Relaxed structures from a DFT study of the etch step HCl(g) → Cl (on 1 Al) + H (on 1 O) (HCl splitting its H-Cl bond, starting over Al and O) on bare amorphous Al2O3

They can include metastable forms, forms that only their symmetry keeps from distorting, and reference structures, such as a clean host or a free molecule. Many lattices were held, and may come from another functional. Learned potentials proposed many of the starting structures, and made any amorphous part.

A slab (36 Al, 1 Cl, 7 H and 57 O atoms), relaxed in r2SCAN+rVV10 with the first 52 atoms held:
101
Lattice="10.3634 0 0 -0.0736 10.699 0 0 0 27.5" pbc="T T F"
H 0.559 4.656 6
H 9.607 0.713 6.199
H 5.632 10.403 6.731
O 0.467 5.129 6.829
O 9.748 10.666 6.761
H 9.216 6.821 7.071
O 5.081 10.394 7.52
H 5.85 3.325 7.611
H 1.074 0.032 7.696
O 8.667 6.339 7.703
O 9.895 2.857 7.856
O 7.309 9.059 7.923
O 7.394 1.112 8.008
O 5.21 2.731 8.013
O 2.407 3.369 8.13
Al 9.449 4.684 8.081
Al 1.776 5.05 8.104
O 2.843 6.349 8.106
Al 8.641 10.293 8.097
O 1.708 0.529 8.281
Al 1.059 2.227 8.485
Al 5.694 1.061 8.626
O 7.882 4.029 8.639
O 9.609 8.793 8.656
Al 8.473 2.212 8.85
Al 5.698 9.097 8.78
Al 8.071 7.672 8.858
O 3.776 9.044 9.201
Al 3.864 3.176 9.336
O 0.419 4.942 9.326
O 9.387 0.712 9.424
Al 3.141 7.388 9.432
O 4.031 1.361 9.509
O 6.329 7.542 9.528
Al 2.936 10.63 9.5
O 5.972 10.427 9.972
Al 6.879 4.149 10.114
O 0.801 2.328 10.245
O 5.134 4.168 10.174
Al 10.305 8.272 10.16
O 1.593 7.613 10.329
O 9.011 7.104 10.36
O 7.605 2.534 10.503
O 2.728 4.054 10.619
Al 0.226 0.58 10.739
O 4.096 6.629 10.674
Al 0.954 4.024 10.781
O 1.936 10.629 10.955
O 7.274 5.504 11.122
Al 5.875 6.843 11.183
O 9.971 9.604 11.252
Al 4.009 4.947 11.604
Al 5.884 10.11 11.679
Al 8.931 6.024 11.764
Al 8.127 1.826 11.99
O 10.142 4.643 11.982
Al 1.862 7.182 12.055
O 9.801 1.337 12.214
O 6.29 8.393 12.151
O 7.267 0.361 12.44
O 0.144 7.357 12.535
O 2.468 5.624 12.621
O 5.212 5.946 12.644
O 4.4 10.536 12.564
O 4.554 3.479 12.712
Al 2.518 10.357 12.678
O 2.598 8.504 12.946
Al 10.091 9.027 12.899
O 2.332 1.452 13.241
O 7.569 2.792 13.403
O 8.536 5.863 13.494
O 0.797 10.254 13.547
Al 0.575 1.324 13.668
Al 3.479 2.604 13.837
Al 6.909 8.346 13.83
O 8.558 9.037 13.771
Al 5.912 3.262 13.851
Al 9.904 4.671 13.871
O 0.019 2.944 14.135
Al 7.826 10.63 14.08
Al 4.866 0.037 14.343
Al 2.401 5.358 14.386
Al 5.135 6.049 14.366
O 4.999 1.801 14.52
O 6.319 9.888 14.586
Al 8.757 2.66 14.819
O 0.724 5.643 14.792
Al 2.752 8.338 14.757
O 2.932 3.836 14.871
O 6.096 4.652 14.92
O 3.536 6.673 14.906
O 6.446 7.086 14.868
O 8.829 0.972 15.025
O 3.51 9.852 15.025
Al 7.733 5.748 15.142
O 8.708 4.256 15.399
Al 0.016 7.037 15.599
O 1.221 8.224 15.59
O 8.792 6.84 16.071
H 1.203 10.307 16.075
Cl 1.288 0.894 16.301

A slab (36 Al, 1 Cl, 7 H and 57 O atoms), relaxed in r2SCAN+rVV10 with the first 52 atoms held:
101
Lattice="10.3634 0 0 -0.0736 10.699 0 0 0 27.5" pbc="T T F"
H 0.559 4.656 6
H 9.607 0.713 6.199
H 5.632 10.403 6.731
O 0.467 5.129 6.829
O 9.748 10.666 6.761
H 9.216 6.821 7.071
O 5.081 10.394 7.52
H 5.85 3.325 7.611
H 1.074 0.032 7.696
O 8.667 6.339 7.703
O 9.895 2.857 7.856
O 7.309 9.059 7.923
O 7.394 1.112 8.008
O 5.21 2.731 8.013
O 2.407 3.369 8.13
Al 9.449 4.684 8.081
Al 1.776 5.05 8.104
O 2.843 6.349 8.106
Al 8.641 10.293 8.097
O 1.708 0.529 8.281
Al 1.059 2.227 8.485
Al 5.694 1.061 8.626
O 7.882 4.029 8.639
O 9.609 8.793 8.656
Al 8.473 2.212 8.85
Al 5.698 9.097 8.78
Al 8.071 7.672 8.858
O 3.776 9.044 9.201
Al 3.864 3.176 9.336
O 0.419 4.942 9.326
O 9.387 0.712 9.424
Al 3.141 7.388 9.432
O 4.031 1.361 9.509
O 6.329 7.542 9.528
Al 2.936 10.63 9.5
O 5.972 10.427 9.972
Al 6.879 4.149 10.114
O 0.801 2.328 10.245
O 5.134 4.168 10.174
Al 10.305 8.272 10.16
O 1.593 7.613 10.329
O 9.011 7.104 10.36
O 7.605 2.534 10.503
O 2.728 4.054 10.619
Al 0.226 0.58 10.739
O 4.096 6.629 10.674
Al 0.954 4.024 10.781
O 1.936 10.629 10.955
O 7.274 5.504 11.122
Al 5.875 6.843 11.183
O 9.971 9.604 11.252
Al 4.009 4.947 11.604
Al 5.878 10.112 11.682
Al 8.923 6.037 11.755
O 10.136 4.681 11.948
Al 8.153 1.814 11.983
Al 1.879 7.191 12.054
O 9.805 1.287 12.239
O 6.281 8.394 12.161
O 7.271 0.355 12.416
O 0.166 7.348 12.537
O 2.466 5.611 12.627
O 5.219 5.94 12.632
O 4.403 10.544 12.592
Al 2.502 10.353 12.666
O 4.495 3.532 12.797
Al 10.122 9.02 12.899
O 2.641 8.489 12.959
O 2.3 1.442 13.155
O 7.541 2.76 13.41
O 8.521 5.875 13.488
O 0.841 10.209 13.569
Al 3.474 2.496 13.785
Al 9.877 4.684 13.82
Al 6.93 8.365 13.834
O 8.583 9.019 13.751
Al 0.57 1.276 13.851
Al 5.907 3.257 13.88
O -0.011 2.995 14.006
Al 7.897 10.632 14.026
Al 5.158 6.075 14.346
Al 4.898 0.006 14.376
Al 2.362 5.405 14.37
O 4.976 1.794 14.532
O 6.388 9.925 14.591
Al 8.795 2.663 14.785
O 0.698 5.578 14.814
Al 2.756 8.345 14.791
O 8.978 0.964 14.917
O 2.783 3.754 14.87
O 6.059 4.658 14.932
O 3.55 6.611 14.913
O 6.459 7.099 14.862
O 3.615 9.779 15.102
Al 7.73 5.744 15.152
O 8.675 4.241 15.39
H 2.176 3.242 15.495
Al 0.007 6.987 15.639
O 1.261 8.087 15.596
Cl 1.418 1.465 16.038
O 8.778 6.815 16.097

A slab (36 Al, 1 Cl, 7 H and 57 O atoms), relaxed in r2SCAN+rVV10 with the first 52 atoms held:
101
Lattice="10.3634 0 0 -0.0736 10.699 0 0 0 27.5" pbc="T T F"
H 0.559 4.656 6
H 9.607 0.713 6.199
H 5.632 10.403 6.731
O 0.467 5.129 6.829
O 9.748 10.666 6.761
H 9.216 6.821 7.071
O 5.081 10.394 7.52
H 5.85 3.325 7.611
H 1.074 0.032 7.696
O 8.667 6.339 7.703
O 9.895 2.857 7.856
O 7.309 9.059 7.923
O 7.394 1.112 8.008
O 5.21 2.731 8.013
O 2.407 3.369 8.13
Al 9.449 4.684 8.081
Al 1.776 5.05 8.104
O 2.843 6.349 8.106
Al 8.641 10.293 8.097
O 1.708 0.529 8.281
Al 1.059 2.227 8.485
Al 5.694 1.061 8.626
O 7.882 4.029 8.639
O 9.609 8.793 8.656
Al 8.473 2.212 8.85
Al 5.698 9.097 8.78
Al 8.071 7.672 8.858
O 3.776 9.044 9.201
Al 3.864 3.176 9.336
O 0.419 4.942 9.326
O 9.387 0.712 9.424
Al 3.141 7.388 9.432
O 4.031 1.361 9.509
O 6.329 7.542 9.528
Al 2.936 10.63 9.5
O 5.972 10.427 9.972
Al 6.879 4.149 10.114
O 0.801 2.328 10.245
O 5.134 4.168 10.174
Al 10.305 8.272 10.16
O 1.593 7.613 10.329
O 9.011 7.104 10.36
O 7.605 2.534 10.503
O 2.728 4.054 10.619
Al 0.226 0.58 10.739
O 4.096 6.629 10.674
Al 0.954 4.024 10.781
O 1.936 10.629 10.955
O 7.274 5.504 11.122
Al 5.875 6.843 11.183
O 9.971 9.604 11.252
Al 4.009 4.947 11.604
Al 5.878 10.108 11.678
Al 8.938 6.03 11.77
Al 8.103 1.818 11.985
O 10.138 4.631 11.983
Al 1.861 7.18 12.052
O 9.781 1.355 12.178
O 6.275 8.394 12.158
O 7.275 0.341 12.437
O 0.136 7.336 12.513
O 2.462 5.618 12.623
O 5.209 5.942 12.644
O 4.402 10.553 12.565
O 4.552 3.475 12.71
Al 2.516 10.358 12.7
O 2.579 8.509 12.944
Al 10.104 9.006 12.906
O 2.299 1.458 13.276
O 7.562 2.746 13.43
O 8.532 5.848 13.498
Al 0.515 1.318 13.606
O 0.781 10.266 13.55
Al 3.477 2.598 13.82
Al 6.904 8.35 13.834
O 8.56 9.013 13.759
Al 5.909 3.261 13.86
Al 9.896 4.659 13.868
O 0.043 2.937 14.139
Al 7.866 10.614 14.07
Al 4.873 0.043 14.347
Al 2.391 5.391 14.389
Al 5.132 6.062 14.368
O 4.985 1.81 14.528
O 6.34 9.911 14.597
Al 8.783 2.638 14.822
O 0.712 5.598 14.809
Al 2.719 8.363 14.772
O 8.98 0.938 14.944
O 2.954 3.854 14.867
O 6.089 4.656 14.91
O 3.534 6.69 14.894
O 6.447 7.09 14.867
O 3.479 9.89 14.99
Al 7.721 5.731 15.15
O 8.696 4.228 15.393
O 1.196 8.153 15.545
Al 0.004 6.98 15.649
O 8.773 6.799 16.096
H 3.338 3.879 16.449
Cl 3.662 4.097 17.722

A slab (36 Al, 1 Cl, 7 H and 57 O atoms), relaxed in r2SCAN+rVV10 with the first 52 atoms held:
101
Lattice="10.3634 0 0 -0.0736 10.699 0 0 0 27.5" pbc="T T F"
H 0.559 4.656 6
H 9.607 0.713 6.199
H 5.632 10.403 6.731
O 0.467 5.129 6.829
O 9.748 10.666 6.761
H 9.216 6.821 7.071
O 5.081 10.394 7.52
H 5.85 3.325 7.611
H 1.074 0.032 7.696
O 8.667 6.339 7.703
O 9.895 2.857 7.856
O 7.309 9.059 7.923
O 7.394 1.112 8.008
O 5.21 2.731 8.013
O 2.407 3.369 8.13
Al 9.449 4.684 8.081
Al 1.776 5.05 8.104
O 2.843 6.349 8.106
Al 8.641 10.293 8.097
O 1.708 0.529 8.281
Al 1.059 2.227 8.485
Al 5.694 1.061 8.626
O 7.882 4.029 8.639
O 9.609 8.793 8.656
Al 8.473 2.212 8.85
Al 5.698 9.097 8.78
Al 8.071 7.672 8.858
O 3.776 9.044 9.201
Al 3.864 3.176 9.336
O 0.419 4.942 9.326
O 9.387 0.712 9.424
Al 3.141 7.388 9.432
O 4.031 1.361 9.509
O 6.329 7.542 9.528
Al 2.936 10.63 9.5
O 5.972 10.427 9.972
Al 6.879 4.149 10.114
O 0.801 2.328 10.245
O 5.134 4.168 10.174
Al 10.305 8.272 10.16
O 1.593 7.613 10.329
O 9.011 7.104 10.36
O 7.605 2.534 10.503
O 2.728 4.054 10.619
Al 0.226 0.58 10.739
O 4.096 6.629 10.674
Al 0.954 4.024 10.781
O 1.936 10.629 10.955
O 7.274 5.504 11.122
Al 5.875 6.843 11.183
O 9.971 9.604 11.252
Al 4.009 4.947 11.604
Al 5.886 10.118 11.675
Al 8.965 6.044 11.773
Al 8.096 1.836 11.998
O 10.149 4.609 12.006
Al 1.823 7.169 12.044
O 6.288 8.397 12.138
O 9.777 1.384 12.173
O 7.245 0.376 12.482
O 0.09 7.325 12.466
O 4.398 10.546 12.536
O 2.454 5.628 12.626
O 4.586 3.478 12.679
O 5.206 5.964 12.659
Al 2.523 10.365 12.688
O 2.533 8.523 12.894
Al 10.114 9.001 12.959
O 2.347 1.513 13.201
O 7.588 2.814 13.415
Al 0.603 1.391 13.504
O 8.532 5.837 13.495
O 0.768 10.338 13.536
Al 3.504 2.64 13.815
Al 5.92 3.257 13.833
Al 6.897 8.34 13.803
O 8.536 9.054 13.794
Al 9.904 4.642 13.885
Al 7.775 10.629 14.141
O -0.007 2.875 14.207
Al 4.833 0.041 14.315
Al 2.382 5.392 14.4
Al 5.09 6.073 14.379
O 5.001 1.803 14.501
O 6.255 9.845 14.587
Al 2.628 8.388 14.714
O 3.025 3.899 14.847
O 0.704 5.551 14.841
Al 8.726 2.637 14.886
O 6.074 4.657 14.901
O 3.505 6.741 14.896
O 6.469 7.075 14.877
O 3.376 9.938 14.903
Al 7.668 5.663 15.047
O 8.607 0.982 15.213
O 1.034 8.156 15.303
O 8.694 4.26 15.42
Al 0.261 6.814 16.028
O 8.801 6.787 16.075
H 8.386 7.488 16.588
Cl 0.952 6.338 17.967

A slab (36 Al, 1 Cl, 7 H and 57 O atoms), relaxed in r2SCAN+rVV10 with the first 52 atoms held:
101
Lattice="10.3634 0 0 -0.0736 10.699 0 0 0 27.5" pbc="T T F"
H 0.559 4.656 6
H 9.607 0.713 6.199
H 5.632 10.403 6.731
O 0.467 5.129 6.829
O 9.748 10.666 6.761
H 9.216 6.821 7.071
O 5.081 10.394 7.52
H 5.85 3.325 7.611
H 1.074 0.032 7.696
O 8.667 6.339 7.703
O 9.895 2.857 7.856
O 7.309 9.059 7.923
O 7.394 1.112 8.008
O 5.21 2.731 8.013
O 2.407 3.369 8.13
Al 9.449 4.684 8.081
Al 1.776 5.05 8.104
O 2.843 6.349 8.106
Al 8.641 10.293 8.097
O 1.708 0.529 8.281
Al 1.059 2.227 8.485
Al 5.694 1.061 8.626
O 7.882 4.029 8.639
O 9.609 8.793 8.656
Al 8.473 2.212 8.85
Al 5.698 9.097 8.78
Al 8.071 7.672 8.858
O 3.776 9.044 9.201
Al 3.864 3.176 9.336
O 0.419 4.942 9.326
O 9.387 0.712 9.424
Al 3.141 7.388 9.432
O 4.031 1.361 9.509
O 6.329 7.542 9.528
Al 2.936 10.63 9.5
O 5.972 10.427 9.972
Al 6.879 4.149 10.114
O 0.801 2.328 10.245
O 5.134 4.168 10.174
Al 10.305 8.272 10.16
O 1.593 7.613 10.329
O 9.011 7.104 10.36
O 7.605 2.534 10.503
O 2.728 4.054 10.619
Al 0.226 0.58 10.739
O 4.096 6.629 10.674
Al 0.954 4.024 10.781
O 1.936 10.629 10.955
O 7.274 5.504 11.122
Al 5.875 6.843 11.183
O 9.971 9.604 11.252
Al 4.009 4.947 11.604
Al 5.923 10.071 11.679
Al 8.904 6.138 11.817
Al 8.097 1.788 11.966
Al 1.84 7.164 12.042
O 10.102 4.644 12.091
O 6.349 8.372 12.104
O 9.799 1.39 12.188
O 7.268 0.347 12.473
O 0.114 7.322 12.483
O 4.422 10.525 12.5
O 2.442 5.606 12.629
O 4.567 3.492 12.674
O 5.184 5.986 12.677
Al 2.577 10.341 12.689
O 2.568 8.494 12.899
Al 10.134 9.008 12.951
O 2.374 1.501 13.161
O 7.568 2.834 13.312
O 8.13 6.525 13.367
Al 0.655 1.324 13.493
O 0.825 10.297 13.535
Al 7.136 8.117 13.71
Al 3.522 2.61 13.81
Al 5.921 3.273 13.791
O 8.625 9.129 13.845
Al 10.216 4.486 13.898
Al 7.724 10.601 14.17
Al 4.888 0 14.279
O 0.069 2.761 14.288
Al 2.475 5.408 14.41
Al 5.137 6.144 14.402
O 5.034 1.79 14.459
O 6.259 9.748 14.524
Al 8.689 2.671 14.739
Al 2.657 8.405 14.721
O 2.982 3.855 14.836
O 0.79 5.579 14.844
O 3.368 9.98 14.845
O 6.133 4.683 14.85
Al 7.672 5.792 14.944
O 3.536 6.751 14.917
O 8.776 4.401 14.99
O 6.422 7.154 15.026
O 8.445 1.073 15.211
O 1.099 8.161 15.39
Al 0.307 6.811 16.061
O 8.845 6.753 16.069
H 8.414 7.46 16.563
Cl 0.932 6.224 17.991
